Relaxed point defects in GaLiMg14S16 (I4/mmm)

Each is one defect in a periodic cell, named by the atoms that it adds and removes. Nearby atoms may have rearranged, and its site needn't be the most stable one. Unless it was free, the lattice is the bulk crystal's, which may come from another functional.

S in place of one Mg atom (Ga2Li2Mg27S33, charge +1, atomic moments summing to 0.7 μB), loosely relaxed in r2SCAN:
64
Lattice="0 0 10.3765 10.3903 0 0 0 10.3903 0" pbc="T T T"
S 2.443 5.225 0.003
S 10.38 7.519 0.007
Mg 2.682 7.79 0
S 10.385 10.333 2.319
Mg 0.003 2.613 2.63
S 2.593 2.584 2.578
Mg 5.196 2.597 2.577
S 7.803 2.595 2.574
Mg 2.586 5.184 2.601
Mg 7.799 5.19 2.616
S 2.589 7.783 2.586
Mg 5.192 7.783 2.58
S 7.798 7.784 2.578
Mg 2.606 10.378 2.614
S 5.194 10.386 2.58
Mg 7.779 10.383 2.616
S 5.196 5.191 2.711
S 10.387 5.185 2.743
Mg 10.389 7.761 2.684
Li 0 0.001 5.182
Mg 2.573 2.554 5.185
Mg 7.811 2.556 5.181
S 10.387 2.574 5.181
S 5.192 2.663 5.187
Mg 0 5.183 5.183
S 2.707 5.181 5.187
Ga 5.191 5.184 5.183
S 7.682 5.188 5.183
S 5.197 7.709 5.182
Mg 2.582 7.812 5.188
Mg 7.808 7.817 5.184
S 10.388 7.8 5.186
S 2.633 10.378 5.184
Mg 5.193 10.385 5.186
S 7.754 10.38 5.182
S 10.388 5.179 7.621
Mg 0.003 2.613 7.73
S 5.196 5.184 7.655
Mg 10.389 7.756 7.69
S 2.592 2.584 7.79
Mg 5.195 2.593 7.794
S 7.801 2.59 7.786
Mg 2.586 5.181 7.773
Mg 7.801 5.188 7.751
S 2.587 7.778 7.79
Mg 5.192 7.778 7.789
S 7.797 7.785 7.79
Mg 2.61 10.376 7.752
S 5.197 10.381 7.79
Mg 7.782 10.382 7.751
S 0.001 10.325 8.048
Mg 5.189 0.018 10.373
Ga 10.389 0.344 10.37
S 0.002 2.605 10.362
Mg 2.626 2.631 10.372
S 5.198 2.611 10.373
Mg 7.764 2.61 10.369
Li 5.142 5.213 10.374
S 7.969 5.232 10.366
S 10.337 5.453 10.375
S 5.199 7.806 10.374
Mg 7.707 7.809 10.373
S 2.512 10.369 10.368
S 7.873 10.373 10.375

S in place of one Mg atom (Ga2Li2Mg27S33, charge -1, atomic moments summing to 0.7 μB), loosely relaxed in r2SCAN:
64
Lattice="0 0 10.3765 10.3903 0 0 0 10.3903 0" pbc="T T T"
Ga 0.052 0.013 0
S 2.615 5.196 0.008
S 5.212 7.853 0
S 0.004 8.019 0.011
Li 4.949 5.194 0.167
S 8.988 5.263 0.575
S 0.026 0.004 2.491
S 7.833 2.623 2.547
Mg 2.632 5.194 2.529
Mg 2.618 -0.001 2.603
S 5.236 0.007 2.593
Mg 7.844 0.006 2.601
Mg 0.063 2.629 2.603
S 2.657 2.579 2.588
Mg 5.232 2.591 2.556
Mg 0.058 7.775 2.621
S 2.655 7.807 2.596
Mg 5.227 7.812 2.566
S 7.82 7.801 2.579
S 5.263 5.202 2.736
Mg 7.874 5.221 2.728
S 0.175 5.2 2.82
S 7.767 0 5.161
Mg 7.857 2.539 5.156
S 0.022 2.594 5.188
Mg 2.587 2.564 5.178
S 5.231 2.657 5.167
Mg 0.09 5.191 5.249
S 2.746 5.19 5.18
Ga 5.169 5.195 5.186
S 7.728 5.196 5.153
S 5.235 7.731 5.174
S 0.024 7.791 5.198
Mg 2.594 7.818 5.184
Mg 7.858 7.852 5.172
Li 0.048 10.388 5.187
S 2.684 10.388 5.182
Mg 5.219 10.388 5.179
S 5.192 5.186 7.562
Mg 7.92 5.171 7.561
S 7.823 2.557 7.737
S 0.02 5.187 7.694
Mg 7.843 10.382 7.731
Mg 0.04 2.614 7.77
S 2.634 2.587 7.769
Mg 5.222 2.596 7.791
Mg 0.037 7.76 7.782
S 2.632 7.788 7.773
Mg 5.219 7.777 7.802
S 7.817 7.803 7.764
Mg 2.61 10.382 7.758
S 5.221 10.383 7.759
Mg 2.577 5.188 7.865
S 0.029 10.38 7.887
S 7.28 5.165 9.866
Mg 7.796 2.512 10.325
S 2.593 -0.001 10.367
S 0.002 2.369 10.368
S 5.211 2.538 10.362
Mg 2.597 2.676 10.367
Mg 2.608 7.717 10.374
Mg 7.782 7.862 10.362
Mg 5.199 10.386 10.365
S 7.819 10.383 10.366

S in place of one Ga atom (GaLi2Mg28S33, charge +1), loosely relaxed in r2SCAN:
64
Lattice="0 0 10.3765 10.3903 0 0 0 10.3903 0" pbc="T T T"
S 10.388 2.416 0.001
S 2.445 10.387 0.001
S 0.001 0.005 2.418
S 5.199 0 2.564
Mg 7.787 -0.001 2.639
Mg 0.003 2.603 2.64
S 2.599 2.593 2.586
Mg 5.199 2.602 2.579
S 7.799 2.592 2.586
S 0 5.194 2.564
Mg 2.603 5.194 2.58
Mg 7.791 5.193 2.577
Mg 0.004 7.786 2.631
S 2.597 7.792 2.587
Mg 5.198 7.79 2.576
S 7.8 7.796 2.585
Mg 2.603 10.388 2.632
S 5.199 5.197 2.761
S 7.761 0.002 5.186
Mg 2.576 2.575 5.187
Mg 7.809 2.58 5.186
S 10.387 2.63 5.187
S 5.192 2.66 5.188
Mg 0.005 5.193 5.186
S 2.667 5.19 5.188
Ga 5.198 5.193 5.185
S 7.732 5.197 5.181
S 5.2 7.724 5.179
S 0.003 7.757 5.185
Mg 2.583 7.807 5.186
Mg 7.815 7.813 5.186
Li 0.002 10.389 5.188
S 2.634 10.387 5.185
Mg 5.198 10.387 5.186
S 5.194 5.19 7.61
Mg 0.002 2.601 7.732
Mg 0.002 7.789 7.74
Mg 2.602 10.388 7.739
Mg 7.791 10.388 7.734
S 2.595 2.591 7.787
Mg 5.197 2.599 7.792
S 7.799 2.594 7.786
S 0 5.19 7.807
Mg 2.602 5.192 7.792
Mg 7.788 5.194 7.79
S 2.598 7.794 7.787
Mg 5.197 7.785 7.788
S 7.796 7.793 7.786
S 5.197 10.388 7.809
S 10.387 0 7.941
S 7.969 0.004 10.372
S 10.382 0.013 10.372
S 5.197 2.531 10.372
Mg 2.64 2.629 10.375
Mg 7.753 2.637 10.375
Mg 0.002 5.226 10.375
S 2.536 5.188 10.372
Li 5.197 5.193 10.375
S 7.859 5.192 10.372
Mg 2.633 7.756 10.375
Mg 7.764 7.751 10.373
S 0.004 7.939 10.371
S 5.202 7.856 10.371
Mg 5.174 10.389 10.375

Li in place of one S atom (Ga2Li3Mg28S31, charge +1), relaxed in r2SCAN:
64
Lattice="0 0 10.3765 10.3903 0 0 0 10.3903 0" pbc="T T T"
S -0.001 2.64 0.009
S 2.64 10.389 0.009
Ga 10.369 10.37 0.541
Mg 2.719 0.002 2.534
Mg 7.544 0.022 2.485
Mg 5.182 2.608 2.528
Mg 0.002 2.718 2.534
Mg 2.609 5.183 2.528
Mg 7.785 5.188 2.52
Mg 0.021 7.542 2.484
Mg 5.187 7.784 2.521
S 7.869 7.87 2.544
S 7.832 2.541 2.55
S 2.55 2.551 2.556
S 10.386 5.157 2.625
S 2.54 7.833 2.55
S 5.158 10.385 2.626
S 5.203 5.202 2.741
Li 10.051 10.045 3.831
S 2.521 0.003 5.122
S 7.899 0.006 5.081
S 0.004 2.526 5.122
Mg 7.82 2.582 5.148
S 5.199 2.654 5.141
S 2.654 5.198 5.141
Ga 5.198 5.199 5.15
S 7.747 5.204 5.125
S 5.205 7.75 5.125
Mg 2.583 7.82 5.148
Mg 7.815 7.814 5.147
S 0.007 7.896 5.081
Mg 5.175 0.005 5.17
Mg 2.579 2.578 5.155
Mg 0.004 5.177 5.17
Li 0.147 0.152 5.981
S 5.198 5.197 7.541
S 5.21 0 7.691
S 2.594 2.596 7.738
S 7.799 2.596 7.725
S 0.002 5.209 7.692
S 2.595 7.8 7.724
S 7.802 7.804 7.719
Mg 2.596 0.001 7.818
Mg 7.828 0.004 7.79
Mg 0 2.596 7.819
Mg 5.196 2.597 7.781
Mg 2.598 5.197 7.78
Mg 7.797 5.199 7.771
Mg 0.002 7.827 7.79
Mg 5.198 7.796 7.771
S 0.002 0.001 8.221
Mg 5.183 0.003 10.321
Mg 2.615 2.615 10.327
Mg 7.777 2.624 10.319
Mg 0.002 5.183 10.321
Li 5.195 5.195 10.317
Mg 2.624 7.777 10.318
Mg 7.776 7.775 10.313
S 7.747 0.004 10.375
S 5.198 2.579 10.356
S 2.577 5.197 10.356
S 7.815 5.201 10.351
S 0.004 7.748 10.374
S 5.202 7.814 10.352

Li in place of one S atom (Ga2Li3Mg28S31, charge +3), loosely relaxed in r2SCAN:
64
Lattice="0 0 10.3765 10.3903 0 0 0 10.3903 0" pbc="T T T"
S 7.978 0.016 0.019
S 5.207 2.547 0.001
S 2.547 5.206 0.001
S 7.866 5.226 0.016
S 5.227 7.866 0.017
S 0.016 7.979 0.017
S 2.403 0.01 0.06
S 0.01 2.406 0.06
Mg 7.486 0.111 2.482
Mg 0.11 7.484 2.483
Mg 2.771 0.015 2.599
S 5.158 0.004 2.554
S 2.543 2.546 2.59
S 7.854 2.545 2.577
Mg 5.182 2.641 2.557
Mg 0.014 2.769 2.599
S 0.003 5.155 2.554
Mg 2.64 5.184 2.556
Mg 7.798 5.171 2.561
Mg 5.171 7.798 2.561
S 2.546 7.856 2.578
S 7.988 7.99 2.622
S 5.23 5.231 2.756
Li 9.338 9.344 4.026
S 2.638 0.005 5.128
S 7.748 0.03 5.136
S 0.006 2.637 5.128
S 7.75 5.194 5.146
S 5.193 7.748 5.146
S 0.029 7.752 5.135
Mg 5.187 0.011 5.189
Mg 2.615 2.614 5.188
Mg 7.811 2.601 5.191
S 5.204 2.671 5.159
Mg 0.012 5.19 5.189
S 2.673 5.202 5.158
Ga 5.184 5.182 5.18
Mg 2.599 7.81 5.192
Mg 7.702 7.702 5.281
Li 0.379 0.376 5.583
S 5.201 5.201 7.584
Mg 2.651 0.004 7.741
Mg 7.78 0.014 7.724
Mg 0.003 2.649 7.742
Mg 0.015 7.779 7.722
S 5.21 0.007 7.777
S 2.583 2.584 7.781
Mg 5.2 2.615 7.794
S 7.818 2.602 7.777
S 0.007 5.208 7.778
Mg 2.614 5.201 7.794
Mg 7.788 5.198 7.803
S 2.603 7.819 7.779
Mg 5.198 7.788 7.804
S 7.808 7.809 7.781
S 10.387 10.387 7.794
Ga 0.012 0.014 10.048
Mg 5.177 0.012 10.323
Mg 7.766 2.659 10.349
Mg 0.012 5.178 10.323
Li 5.204 5.204 10.343
Mg 2.645 2.645 10.363
Mg 2.659 7.765 10.35
Mg 7.784 7.783 10.355

Li in place of one S atom (Ga2Li3Mg28S31, charge -1), loosely relaxed in r2SCAN:
64
Lattice="0 0 10.3765 10.3903 0 0 0 10.3903 0" pbc="T T T"
Mg 5.239 0.029 0.011
S 5.23 2.627 0.02
Mg 7.802 2.635 0.011
Mg 0.027 5.241 0.012
S 2.624 5.231 0.017
Li 5.216 5.214 0.015
S 7.819 5.211 0.019
Mg 2.634 7.803 0.01
S 5.21 7.819 0.019
S 7.713 0.032 0.083
S 0.026 7.716 0.083
Li 9.434 9.435 1.368
S 5.104 0.009 2.643
Mg 10.381 2.372 2.586
S 2.596 2.599 2.597
Mg 5.172 2.62 2.576
S 7.787 2.615 2.625
S 0.007 5.102 2.645
Mg 2.618 5.175 2.574
Mg 7.812 5.208 2.579
S 2.612 7.788 2.624
Mg 5.207 7.813 2.579
S 7.876 7.88 2.586
Mg 2.374 10.382 2.588
S 5.23 5.23 2.748
Mg 7.533 0.131 2.753
Mg 0.129 7.533 2.75
Li 0.007 0.008 5.17
S 2.624 0.009 5.203
Mg 5.167 0.021 5.212
S 7.746 0.018 5.22
S 0.007 2.627 5.202
Mg 2.577 2.578 5.187
Mg 7.836 2.601 5.217
S 5.209 2.676 5.194
Mg 0.017 5.169 5.215
S 2.67 5.211 5.193
Ga 5.21 5.213 5.202
S 7.753 5.234 5.19
S 0.021 7.749 5.217
Mg 2.603 7.838 5.215
S 5.234 7.757 5.191
Mg 7.852 7.852 5.208
S 5.218 5.219 7.646
S 0.027 0.029 7.79
Mg 2.612 0.018 7.752
S 5.233 0.02 7.762
Mg 7.847 0.026 7.82
Mg 0.016 2.614 7.752
S 2.625 2.627 7.778
Mg 5.212 2.618 7.824
S 7.8 2.626 7.791
S 0.019 5.236 7.765
Mg 2.616 5.214 7.823
Mg 7.815 5.214 7.823
Mg 0.024 7.848 7.816
S 2.623 7.803 7.791
Mg 5.212 7.817 7.824
S 7.811 7.813 7.799
S 2.757 0.033 10.343
Ga 0.292 0.292 10.309
S 0.032 2.757 10.341
Mg 7.737 7.736 10.335
Mg 2.678 2.681 10.375

Mg in place of one S atom (Ga2Li2Mg29S31, charge +2), loosely relaxed in r2SCAN:
64
Lattice="0 0 10.3765 10.3903 0 0 0 10.3903 0" pbc="T T T"
S 2.599 0.001 0.022
S 0.001 2.599 0.021
S -0.001 7.791 0.023
S 7.79 10.389 0.023
Ga 10.383 10.383 0.495
Mg 2.801 0.003 2.49
Mg 7.583 0.001 2.491
S 7.84 2.547 2.548
S 2.552 2.552 2.547
Mg 5.194 2.615 2.521
Mg 0.003 2.802 2.49
Mg 2.615 5.194 2.521
Mg 7.779 5.194 2.519
Mg 0.001 7.584 2.492
S 2.547 7.84 2.548
Mg 5.194 7.78 2.519
S 7.843 7.843 2.546
S 5.195 0.001 2.63
S 0.001 5.196 2.629
S 5.199 5.199 2.757
Mg 10.384 10.389 3.827
S 2.424 0.003 5.069
S 7.978 0.004 5.064
S 0.003 2.425 5.069
Mg 2.589 2.589 5.144
S 5.195 2.629 5.135
Mg 7.804 2.591 5.141
S 2.629 5.195 5.135
S 7.763 5.2 5.128
Mg 2.591 7.804 5.141
S 5.2 7.763 5.128
Mg 7.806 7.806 5.139
S 0.004 7.977 5.065
Mg 5.186 0 5.159
Mg 0 5.187 5.159
Ga 5.195 5.196 5.154
Li 10.38 10.374 6.16
S 5.195 5.195 7.532
S 2.58 2.58 7.726
S 7.808 2.578 7.719
S -0.001 5.195 7.678
S 2.577 7.809 7.719
S 7.81 7.811 7.718
S 5.196 10.389 7.677
Mg 2.585 0 7.827
Mg 7.803 0 7.829
Mg 0 2.585 7.826
Mg 5.193 2.597 7.769
Mg 2.597 5.194 7.769
Mg 7.794 5.194 7.765
Mg -0.001 7.802 7.83
Mg 5.193 7.793 7.765
S 0.001 0.001 8.308
Mg 5.19 0.002 10.326
Mg 2.626 2.626 10.323
S 5.198 2.563 10.345
Mg 7.767 2.626 10.321
Mg 0.001 5.191 10.326
S 2.562 5.198 10.344
Li 5.194 5.194 10.318
S 7.829 5.195 10.343
Mg 2.625 7.767 10.321
S 5.195 7.828 10.343
Mg 7.763 7.763 10.318

Mg in place of one S atom (Ga2Li2Mg29S31, charge +4), relaxed in r2SCAN:
64
Lattice="0 0 10.3765 10.3903 0 0 0 10.3903 0" pbc="T T T"
S 5.111 2.493 0.005
Mg 2.673 2.738 0.02
Mg 7.583 2.764 0.009
S 7.758 5.185 0.006
S 10.212 7.569 0.014
Mg 7.816 7.708 0.015
S 5.403 7.932 0.014
S 7.749 10.385 0.036
Mg 3.211 7.228 0.112
S 0.363 10.364 1.881
S 2.627 7.898 2.376
S 5.166 0.022 2.549
S 7.864 2.542 2.547
S 2.627 2.575 2.564
Mg 5.235 2.639 2.613
S 0.024 5.195 2.638
Mg 2.599 5.157 2.611
Mg 7.812 5.21 2.595
Mg 10.38 7.732 2.569
Mg 5.289 7.806 2.632
S 7.839 7.852 2.648
Mg 0.05 2.679 2.653
Mg 7.681 10.386 2.676
Mg 2.723 0.074 2.781
S 5.2 5.226 2.765
Mg 2.593 7.809 5.018
Mg 5.236 0.018 5.186
S 7.8 0.025 5.182
S 0.033 2.579 5.175
Mg 2.594 2.615 5.179
Mg 7.837 2.595 5.189
S 5.198 2.668 5.196
Mg 0.004 5.212 5.175
Ga 5.224 5.212 5.196
S 7.716 5.2 5.198
S 2.692 5.252 5.215
S 0.089 7.83 5.185
S 5.135 7.768 5.218
Mg 7.857 7.823 5.195
S 2.608 10.366 5.16
Li 10.37 0.006 5.25
Mg 2.736 0.101 7.513
S 5.163 5.242 7.63
Mg 7.732 0 7.696
Mg 0.028 2.699 7.68
S 0.039 5.209 7.721
S 7.82 7.839 7.749
S 5.196 0.037 7.812
S 2.614 2.541 7.837
Mg 5.232 2.642 7.774
S 7.84 2.568 7.836
Mg 2.597 5.122 7.797
Mg 7.794 5.213 7.797
Mg 10.338 7.706 7.755
Mg 5.266 7.829 7.798
S 0.14 0.032 8.225
S 2.579 8.083 8.261
Mg 1.322 9.246 10.112
Ga 9.803 0.711 10.311
Mg 5.333 0.041 10.358
S 0.093 2.781 10.351
Li 5.299 5.047 10.368
S 2.538 5.069 10.37
Mg 10.316 5.22 10.366

Mg in place of one S atom (Ga2Li2Mg29S31, charge +3, atomic moments summing to 0.3 μB), loosely relaxed in r2SCAN:
64
Lattice="0 0 10.3765 10.3903 0 0 0 10.3903 0" pbc="T T T"
Ga 10.388 10.389 0.018
S 2.477 0.002 0.055
S 0.002 2.477 0.054
S 10.386 7.912 0.056
S 7.911 10.386 0.056
Mg 2.818 0.003 2.529
Mg 7.575 0 2.532
Mg 5.198 2.616 2.539
Mg 0.003 2.82 2.528
Mg 2.616 5.198 2.539
Mg 7.775 5.196 2.538
Mg 0 7.577 2.533
Mg 5.196 7.775 2.538
S 5.197 0 2.607
S 2.547 2.547 2.56
S 7.847 2.547 2.561
S -0.001 5.198 2.606
S 2.547 7.847 2.561
S 7.846 7.846 2.56
S 5.196 5.197 2.768
Mg 0.009 0.014 3.858
S 2.43 0 5.08
S 7.971 0.002 5.073
S 0.001 2.431 5.08
S 5.193 2.625 5.148
S 2.625 5.193 5.148
S 7.771 5.196 5.141
S 5.196 7.772 5.141
S 0.002 7.97 5.074
Mg 5.184 0.002 5.164
Mg 2.593 2.594 5.159
Mg 7.796 2.594 5.156
Mg 0.002 5.185 5.164
Ga 5.198 5.198 5.165
Mg 2.594 7.795 5.156
Mg 7.798 7.798 5.153
Li 10.357 10.347 6.069
S 5.194 5.194 7.546
S 2.576 2.576 7.747
S 7.817 2.573 7.744
S 10.389 5.193 7.712
S 2.572 7.817 7.743
S 7.819 7.819 7.741
S 5.194 10.389 7.711
Mg 2.607 0.003 7.784
Mg 7.777 0.001 7.794
Mg 0.002 2.606 7.782
Mg 5.195 2.603 7.772
Mg 2.603 5.195 7.772
Mg 7.786 5.195 7.769
Mg 0.001 7.776 7.795
Mg 5.195 7.786 7.768
S 0.004 0.004 8.129
Mg 5.194 0.002 10.334
Mg 2.638 2.638 10.34
Mg 7.755 2.635 10.34
Mg 0.001 5.194 10.334
Li 5.195 5.195 10.326
Mg 2.635 7.755 10.34
Mg 7.751 7.751 10.339
S 5.197 2.537 10.353
S 2.536 5.197 10.353
S 7.856 5.193 10.352
S 5.193 7.855 10.352

Mg in place of one S atom (Ga2Li2Mg29S31, charge +1, atomic moments summing to 0.5 μB), relaxed in r2SCAN:
64
Lattice="0 0 10.3765 10.3903 0 0 0 10.3903 0" pbc="T T T"
S 7.718 0.004 0.008
S 0.003 7.719 0.009
Ga 0.005 0.005 0.451
Mg 5.194 2.612 2.522
Mg 10.386 2.783 2.481
Mg 2.611 5.194 2.522
Mg 7.779 5.196 2.519
Mg 10.388 7.622 2.497
Mg 5.196 7.779 2.519
Mg 2.781 10.386 2.482
Mg 7.62 10.387 2.496
S 5.2 0.002 2.641
S 2.556 2.556 2.553
S 7.826 2.567 2.559
S 0.001 5.201 2.64
S 2.567 7.825 2.559
S 7.82 7.82 2.553
S 5.195 5.196 2.757
Mg 10.384 10.388 3.784
S 2.449 -0.001 5.096
S 7.94 0.001 5.106
S -0.001 2.45 5.096
Mg 2.582 2.582 5.149
S 5.191 2.634 5.142
Mg 7.804 2.585 5.149
S 2.634 5.191 5.142
S 7.753 5.2 5.136
Mg 2.585 7.804 5.148
S 5.2 7.753 5.136
Mg 7.809 7.809 5.147
S 0.001 7.939 5.107
Mg 5.191 -0.001 5.163
Mg -0.001 5.192 5.163
Ga 5.195 5.196 5.156
Li 10.374 10.367 6.104
S 5.194 5.194 7.538
S 5.196 0 7.669
S 2.588 2.588 7.727
S 7.799 2.588 7.722
S 0 5.196 7.669
S 2.587 7.799 7.722
S 7.803 7.803 7.727
Mg 7.81 0 7.826
Mg 5.193 2.594 7.78
Mg 10.388 2.577 7.819
Mg 2.594 5.193 7.78
Mg 7.796 5.195 7.777
Mg 0 7.809 7.827
Mg 5.195 7.796 7.777
Mg 2.577 10.389 7.82
S 0 0 8.236
Mg 5.201 0.001 10.317
Mg 2.618 2.618 10.324
S 5.197 2.586 10.349
Mg 7.774 2.621 10.325
Mg 0.001 5.201 10.317
S 2.585 5.197 10.349
Li 5.195 5.195 10.321
S 7.806 5.197 10.345
Mg 2.621 7.774 10.324
S 5.197 7.805 10.345
Mg 7.772 7.772 10.326
S 2.689 -0.001 10.371
S 10.389 2.688 10.37

Ga in place of one S atom (Ga3Li2Mg28S31, charge +1), loosely relaxed in r2SCAN:
64
Lattice="0 0 10.3765 10.3903 0 0 0 10.3903 0" pbc="T T T"
Mg 5.267 0.005 0.025
S 5.236 2.591 0.041
Mg 7.784 2.616 0.025
Mg 2.726 2.725 0.005
S 2.589 5.235 0.041
Li 5.22 5.22 0.006
S 7.817 5.175 0.042
Mg 0.004 5.269 0.025
Mg 7.719 7.718 0.045
Mg 2.616 7.784 0.024
S 5.176 7.816 0.042
S 10.36 7.79 0.116
S 7.789 10.36 0.115
Ga 9.904 9.904 1.46
S 2.506 2.508 2.581
S 7.835 2.523 2.625
Mg 5.185 2.579 2.595
Mg 10.363 2.733 2.619
Mg 2.579 5.186 2.596
Mg 7.739 5.151 2.603
S 10.374 5.179 2.649
Mg 5.151 7.738 2.603
S 2.522 7.836 2.624
Mg 2.733 10.364 2.619
S 5.18 10.373 2.65
S 7.716 7.716 2.661
S 5.15 5.149 2.808
Mg 10.32 7.596 2.78
Mg 7.596 10.32 2.78
Mg 2.568 2.568 5.201
S 5.181 2.647 5.203
Mg 7.806 2.556 5.228
S 10.384 2.614 5.162
S 2.646 5.181 5.203
Ga 5.185 5.186 5.222
S 7.713 5.17 5.219
Mg 10.375 5.194 5.236
S 5.17 7.714 5.219
Mg 2.557 7.805 5.227
Mg 7.786 7.786 5.249
S 10.368 7.766 5.237
S 2.614 10.384 5.163
Mg 5.194 10.377 5.237
S 7.766 10.367 5.237
Li 10.375 10.378 5.277
S 5.186 5.184 7.629
Mg 2.696 -0.001 7.701
Mg 10.389 2.697 7.701
S 5.246 -0.001 7.793
S 0.057 0.056 7.827
S 2.603 2.604 7.796
Mg 5.209 2.597 7.834
S 7.811 2.589 7.815
S 0 5.245 7.793
Mg 2.598 5.21 7.834
Mg 7.786 5.194 7.849
S 2.587 7.812 7.814
Mg 5.193 7.784 7.849
S 7.797 7.798 7.836
Mg 10.382 7.825 7.817
Mg 7.826 10.383 7.816
Ga 0.469 0.469 9.998
S 2.738 0.036 10.348
S 0.037 2.739 10.347

Ga in place of one S atom (Ga3Li2Mg28S31, charge +3), loosely relaxed in r2SCAN:
64
Lattice="0 0 10.3765 10.3903 0 0 0 10.3903 0" pbc="T T T"
S 7.963 0.002 0.01
S 5.19 2.537 0.007
S 2.537 5.189 0.007
S 7.858 5.213 0.012
S 5.214 7.859 0.013
S 0.002 7.963 0.009
S 10.383 2.408 0.072
S 2.406 10.382 0.072
Mg 7.466 0.101 2.438
Mg 0.101 7.466 2.438
S 2.535 2.537 2.602
S 7.816 2.547 2.584
Mg 5.158 2.617 2.569
Mg 10.375 2.667 2.634
S 10.378 5.119 2.568
Mg 2.617 5.159 2.569
Mg 7.787 5.157 2.563
S 2.547 7.816 2.584
Mg 5.157 7.787 2.564
S 7.928 7.928 2.605
Mg 2.668 10.376 2.634
S 5.121 10.378 2.567
S 5.212 5.213 2.769
Ga 9.738 9.738 3.714
S 10.389 7.839 5.104
S 7.838 10.389 5.105
S 2.659 0.004 5.172
Mg 5.178 0.004 5.174
Mg 2.623 2.623 5.189
Mg 7.815 2.616 5.189
S 0.004 2.659 5.172
S 5.214 2.651 5.173
Mg 0.004 5.179 5.175
S 2.651 5.214 5.173
Ga 5.198 5.198 5.179
S 7.754 5.205 5.153
Mg 7.744 7.743 5.228
Mg 2.616 7.815 5.189
S 5.205 7.754 5.153
Li 0.461 0.461 5.691
S 5.196 5.196 7.573
S 5.225 0.001 7.759
Mg 7.788 0.007 7.755
S 2.579 2.58 7.783
Mg 5.198 2.607 7.8
S 7.815 2.594 7.771
Mg 10.385 2.655 7.776
S 0.002 5.224 7.761
Mg 2.607 5.198 7.8
Mg 7.785 5.201 7.797
Mg 0.006 7.787 7.754
S 2.594 7.816 7.772
Mg 5.201 7.785 7.797
S 7.81 7.811 7.761
Mg 2.656 10.386 7.775
S 10.376 10.375 7.833
Ga 0.009 0.01 10.096
Mg 5.159 0.004 10.328
Mg 0.004 5.16 10.328
Li 5.193 5.194 10.341
Mg 7.77 7.77 10.342
Mg 2.629 2.629 10.374
Mg 7.748 2.651 10.353
Mg 2.651 7.748 10.353

Ga in place of one S atom (Ga3Li2Mg28S31, charge +5), loosely relaxed in r2SCAN:
64
Lattice="0 0 10.3765 10.3903 0 0 0 10.3903 0" pbc="T T T"
S 2.509 0.028 0.03
Mg 2.709 2.639 0.007
S 5.164 2.593 0.047
S 0.094 2.689 0.043
Mg 2.704 7.8 0.001
S 5.242 7.809 0.035
Mg 7.759 7.903 -0.001
Mg 5.161 10.35 0.006
S 7.924 10.379 0.034
S 2.592 5.219 0.074
S 10.382 7.795 0.082
S 7.91 5.243 0.163
Ga 9.036 3.737 1.208
S 10.387 10.354 2.346
S 5.236 0.051 2.603
Mg 5.083 2.608 2.606
S 2.568 2.688 2.6
Mg 2.769 5.242 2.592
S 2.549 7.752 2.598
S 7.87 7.806 2.588
Mg 5.162 7.85 2.591
Mg 7.791 10.301 2.642
Mg 2.665 10.354 2.636
S 7.894 2.644 2.67
Mg 0.037 7.984 2.685
S 5.148 5.193 2.788
Mg 7.448 5.472 2.803
Mg 0.266 2.187 2.957
S 7.872 5.207 5.14
S 0.018 7.735 5.143
S 2.634 0.037 5.18
Mg 5.204 0.021 5.217
S 7.792 0.044 5.173
S 0.011 2.73 5.219
S 5.233 2.742 5.171
S 2.61 5.207 5.168
Ga 5.069 5.234 5.235
S 5.219 7.701 5.179
Mg 2.6 7.861 5.217
Mg 7.825 7.856 5.228
Mg 2.628 2.588 5.255
Mg 7.82 2.603 5.299
Li 0.024 10.308 5.326
Mg 0.022 5.25 5.36
S 5.232 5.213 7.63
Mg 7.794 5.241 7.648
Mg 0.03 2.632 7.708
S 10.38 5.218 7.746
Mg 0.026 7.841 7.712
Mg 7.796 10.36 7.719
Mg 2.64 0.022 7.757
S 5.226 0.037 7.806
S 2.581 2.644 7.828
Mg 5.149 2.621 7.77
S 7.829 2.664 7.764
Mg 2.657 5.232 7.782
S 2.592 7.808 7.807
Mg 5.202 7.828 7.817
S 7.835 7.776 7.821
S 0.01 0.063 8.021
Mg 7.446 2.276 10.046
Mg 0.269 5.433 10.031
Li 5.076 5.235 10.373
Ga 0.084 10.156 10.35

Ga in place of one S atom (Ga3Li2Mg28S31, charge -1), relaxed in r2SCAN:
64
Lattice="0 0 10.3765 10.3903 0 0 0 10.3903 0" pbc="T T T"
S 5.232 2.595 0.01
Mg 7.819 2.565 0.006
Mg 2.653 2.653 0.006
S 2.594 5.232 0.009
Li 5.193 5.193 0.009
S 7.79 5.153 0.007
Mg 7.741 7.742 0.007
Mg 2.563 7.818 0.006
S 5.152 7.788 0.006
Ga 0 10.389 2.426
S 5.195 0.002 2.643
Mg 2.683 0.203 2.619
S 7.906 2.474 2.604
Mg 5.269 2.605 2.567
Mg 0.203 2.682 2.618
S 2.73 2.73 2.621
Mg 7.788 5.115 2.564
S 0.002 5.194 2.643
Mg 2.604 5.27 2.566
S 7.655 7.655 2.615
Mg 10.184 7.708 2.624
Mg 5.115 7.789 2.563
S 2.474 7.907 2.604
Mg 7.708 10.184 2.624
S 5.196 5.197 2.779
S 2.634 0.032 5.227
Mg 7.861 2.524 5.195
S 0.033 2.634 5.227
Mg 2.598 2.597 5.21
S 5.23 2.667 5.195
S 2.666 5.229 5.194
Ga 5.192 5.193 5.195
S 7.716 5.158 5.185
Mg 10.385 5.187 5.216
S 5.158 7.717 5.185
S 10.351 7.738 5.22
Mg 7.786 7.786 5.207
Mg 2.523 7.861 5.195
Mg 5.187 10.386 5.216
S 7.738 10.351 5.22
Li 10.37 10.371 5.252
S 5.191 5.191 7.608
S 10.387 5.195 7.75
S 5.196 10.387 7.749
Mg 2.609 0.024 7.785
Mg 0.023 2.609 7.785
S 2.629 2.629 7.787
Mg 5.22 2.593 7.823
S 7.805 2.576 7.785
Mg 2.593 5.22 7.823
Mg 7.791 5.163 7.819
S 2.577 7.806 7.785
Mg 5.163 7.791 7.819
S 7.754 7.754 7.788
Mg 10.359 7.777 7.792
Mg 7.777 10.358 7.792
S 10.386 10.386 7.971
S 2.693 0.043 10.344
S 0.043 2.691 10.344
Mg 10.388 5.187 10.349
Mg 5.188 10.387 10.349
Ga 0.01 0.01 10.375
S 10.349 7.672 10.361
S 7.671 10.35 10.363
